Relaxed structures: P6/mmm LaGa2(10-11) on Im-3m W(110)

3 cells of LaGa2(10-11) on 11 of W(110), with [1-210] along [1-10]; the film is strained by +4.3% and −0.1% in the plane and −1.3% along its normal. The learned potential PET-MAD placed the film on the substrate, for up to three pairs of terminations. DFT then relaxed up to 6 Å on each side of the interface, with the rest of the substrate held and the rest of the film rigid, and the same atoms of each slab alone.

The interface (30 Ga, 15 La and 66 W atoms), relaxed in r2SCAN+rVV10:
111
Lattice="-3.6475 2.5792 0 -11.8545 -12.8959 0 0 0 38.4" pbc="T T F"
W -13.677 -11.604 6.683
W -10.942 -11.604 6.683
W -11.854 -9.024 6.683
W -9.118 -9.024 6.683
W -10.03 -6.445 6.683
W -7.294 -6.445 6.683
W -8.206 -3.866 6.683
W -5.47 -3.866 6.683
W -6.382 -1.287 6.683
W -3.647 -1.287 6.683
W -4.559 1.292 6.683
W -11.853 -12.895 8.834
W -12.765 -10.315 8.834
W -10.03 -10.315 8.834
W -10.941 -7.736 8.834
W -8.206 -7.736 8.834
W -9.118 -5.157 8.834
W -6.382 -5.157 8.834
W -7.294 -2.578 8.834
W -4.558 -2.578 8.834
W -5.47 0.001 8.834
W -2.734 0.001 8.834
W -10.943 -11.606 11.062
W -11.854 -9.027 11.062
W -9.119 -9.027 11.062
W -10.031 -6.448 11.062
W -7.295 -6.448 11.062
W -8.207 -3.869 11.062
W -5.471 -3.869 11.062
W -6.383 -1.29 11.062
W -3.647 -1.29 11.062
W -4.559 1.29 11.062
W -1.824 1.29 11.062
W -12.775 -10.331 13.307
W -10.037 -10.325 13.295
W -10.953 -7.753 13.291
W -8.213 -7.747 13.261
W -9.12 -5.16 13.256
W -6.375 -5.147 13.274
W -7.287 -2.567 13.297
W -4.554 -2.57 13.314
W -5.468 0.005 13.335
W -2.739 -0.006 13.326
W -3.653 2.572 13.319
W -7.297 -6.452 15.411
W -10.94 -11.604 15.539
W -11.843 -9.009 15.532
W -9.12 -9.028 15.549
W -10.039 -6.461 15.483
W -8.204 -3.863 15.478
W -5.47 -3.865 15.548
W -6.393 -1.304 15.573
W -3.654 -1.297 15.607
W -4.56 1.288 15.585
W -1.825 1.286 15.566
W -9.142 -5.19 17.543
W -8.153 -7.662 17.637
W -12.701 -10.224 17.73
W -9.977 -10.239 17.721
W -6.441 -5.238 17.709
W -7.391 -2.711 17.746
W -11.803 -12.822 17.757
W -4.617 -2.661 17.808
W -5.491 -0.027 17.847
W -2.75 -0.019 17.802
W -10.934 -7.728 17.959
Ga -13.612 -11.508 19.84
Ga -8.814 -8.591 19.872
Ga -6.566 -1.551 19.892
Ga -4.452 1.44 19.916
Ga -5.69 -4.177 20.007
La -9 -4.987 20.326
La -10.595 -11.107 20.547
La -3.717 -1.391 20.686
Ga -10.874 -7.636 20.968
Ga -6.478 -5.291 22.706
Ga -11.827 -8.981 22.781
Ga -4.955 0.732 22.806
La -8.498 -8.146 23.121
La -6.956 -2.099 23.084
La -13.666 -11.586 23.233
Ga -8.899 -4.845 23.531
Ga -10.348 -10.76 23.771
Ga -3.656 -1.297 23.764
Ga -11.286 -12.088 25.564
Ga -9.766 -6.07 25.564
Ga -4.599 -2.631 25.564
La -11.663 -8.751 26.026
La -6.495 -5.312 26.026
La -4.976 0.706 26.026
Ga -13.558 -11.434 26.49
Ga -8.391 -7.995 26.49
Ga -6.871 -1.977 26.49
Ga -9.381 -9.39 28.329
Ga -7.861 -3.372 28.329
Ga -2.694 0.067 28.329
La -11.235 -12.021 28.713
La -9.715 -6.003 28.713
La -4.548 -2.564 28.713
Ga -11.576 -8.625 29.439
Ga -6.409 -5.186 29.439
Ga -4.889 0.832 29.439
Ga -12.732 -10.266 31.064
Ga -7.565 -6.827 31.064
Ga -6.045 -0.809 31.064
La -9.378 -9.387 31.586
La -7.858 -3.369 31.586
La -2.691 0.07 31.586
Ga -11.501 -12.393 31.869
Ga -9.981 -6.375 31.869
Ga -4.814 -2.936 31.869

The strained slab of P6/mmm LaGa2(10-11) alone (30 Ga and 15 La atoms), relaxed in r2SCAN+rVV10:
45
Lattice="-3.6475 2.5792 0 -11.8545 -12.8959 0 0 0 25.6" pbc="T T F"
Ga -13.61 -11.498 6.86
Ga -8.443 -8.06 6.86
Ga -6.923 -2.041 6.86
La -10.513 -10.985 7.119
La -8.993 -4.967 7.119
La -3.825 -1.528 7.12
Ga -10.86 -7.606 7.628
Ga -5.692 -4.168 7.628
Ga -4.173 1.851 7.628
Ga -11.875 -9.043 9.442
Ga -6.707 -5.604 9.443
Ga -5.188 0.414 9.442
La -8.602 -8.281 10.008
La -7.082 -2.263 10.008
La -1.915 1.176 10.008
Ga -10.47 -10.926 10.451
Ga -8.951 -4.908 10.451
Ga -3.783 -1.469 10.451
Ga -11.397 -12.235 12.339
Ga -9.877 -6.217 12.339
Ga -4.71 -2.777 12.339
La -11.774 -8.897 12.802
La -6.606 -5.458 12.802
La -5.087 0.56 12.802
Ga -13.669 -11.58 13.266
Ga -8.502 -8.141 13.266
Ga -6.982 -2.123 13.266
Ga -9.492 -9.536 15.104
Ga -7.972 -3.518 15.104
Ga -2.804 -0.079 15.104
La -11.346 -12.167 15.488
La -9.826 -6.149 15.488
La -4.659 -2.71 15.488
Ga -11.687 -8.772 16.214
Ga -6.52 -5.333 16.214
Ga -5 0.685 16.214
Ga -12.843 -10.412 17.84
Ga -7.676 -6.973 17.84
Ga -6.156 -0.955 17.84
La -9.489 -9.533 18.362
La -7.969 -3.515 18.362
La -2.802 -0.076 18.362
Ga -11.612 -12.539 18.644
Ga -10.092 -6.521 18.644
Ga -4.925 -3.082 18.644
